Relaxed structures: Al0.125Ga0.875N/In0.1875Al0.8125N on GaN(0001)

Each layer is strained to the substrate's lattice, and an alloy is one quasirandom cell.

A superlattice of the two layers (Al23Ga21In4N48), relaxed in r2SCAN:
96
Lattice="6.364 0 0 -3.182 5.5114 0 0 0 30.8416" pbc="T T T"
N 3.182 1.816 0.63
N 0 1.876 0.613
N -1.544 4.567 0.665
N 1.545 4.567 0.665
Ga 1.586 0.914 1.273
Ga 4.779 0.914 1.273
Al 0 3.661 1.279
Ga 3.182 3.662 1.261
N 1.589 0.912 3.228
N 4.776 0.912 3.228
N 0 3.662 3.178
N 3.182 3.665 3.225
Ga -1.585 4.582 3.848
Ga 1.585 4.582 3.848
Ga 0 1.835 3.856
Ga 3.182 1.829 3.858
N 0 1.834 5.811
N 3.182 1.829 5.821
N -1.587 4.588 5.812
N 1.587 4.588 5.812
Ga 3.182 3.672 6.44
Ga 1.588 0.913 6.454
Ga 4.776 0.913 6.454
Ga 0 3.668 6.455
N 1.555 0.935 8.421
N 4.809 0.935 8.421
N 0 3.634 8.414
N 3.182 3.677 8.397
Al 0 1.84 9.023
Ga 3.182 1.837 9.025
Ga -1.589 4.59 9.036
Ga 1.589 4.59 9.036
N 0 1.882 10.924
N 3.182 1.842 10.978
N -1.559 4.574 10.998
N 1.559 4.574 10.998
Ga 1.578 0.928 11.584
Ga 4.786 0.928 11.584
Al 0 3.665 11.583
Ga 3.182 3.678 11.619
N 1.577 0.928 13.535
N 4.786 0.928 13.535
N 0 3.662 13.481
N 3.182 3.677 13.59
Ga 0 1.847 14.203
Ga 3.182 1.813 14.173
Ga -1.563 4.605 14.163
Ga 1.563 4.606 14.163
N 3.182 1.689 16.12
N -1.457 4.673 16.112
N 1.457 4.673 16.112
N 0 1.842 16.197
Al 1.602 0.916 16.763
Al 4.762 0.916 16.763
Al 0 3.691 16.76
In 3.182 3.679 16.753
N 1.595 0.923 18.686
N 4.769 0.923 18.686
N 0 3.683 18.671
N 3.182 3.678 18.876
Al 0 1.848 19.271
Al 3.182 1.832 19.327
Al -1.576 4.601 19.308
Al 1.576 4.601 19.308
N 3.182 1.843 21.224
N 0 1.855 21.18
N -1.579 4.595 21.188
N 1.579 4.595 21.188
Al 1.585 0.91 21.753
Al 4.779 0.91 21.753
Al 0 3.696 21.787
Al 3.182 3.706 21.778
N 1.575 0.781 23.603
N 4.789 0.781 23.603
N 0 3.806 23.686
N 3.182 3.822 23.716
Al -1.573 4.613 24.335
Al 1.573 4.613 24.335
In 0 1.84 24.443
In 3.182 1.824 24.391
N -1.462 4.678 26.27
N 1.462 4.678 26.27
N 3.182 1.694 26.526
N 0 1.837 26.6
Al 0 3.717 27.014
In 3.182 3.721 27.033
Al 1.601 0.889 27.077
Al 4.763 0.889 27.077
N 0 3.692 28.943
N 1.59 0.889 28.986
N 4.774 0.889 28.986
N 3.182 3.675 29.164
Al 0 1.836 29.537
Al 3.182 1.808 29.584
Al -1.573 4.588 29.621
Al 1.574 4.588 29.621
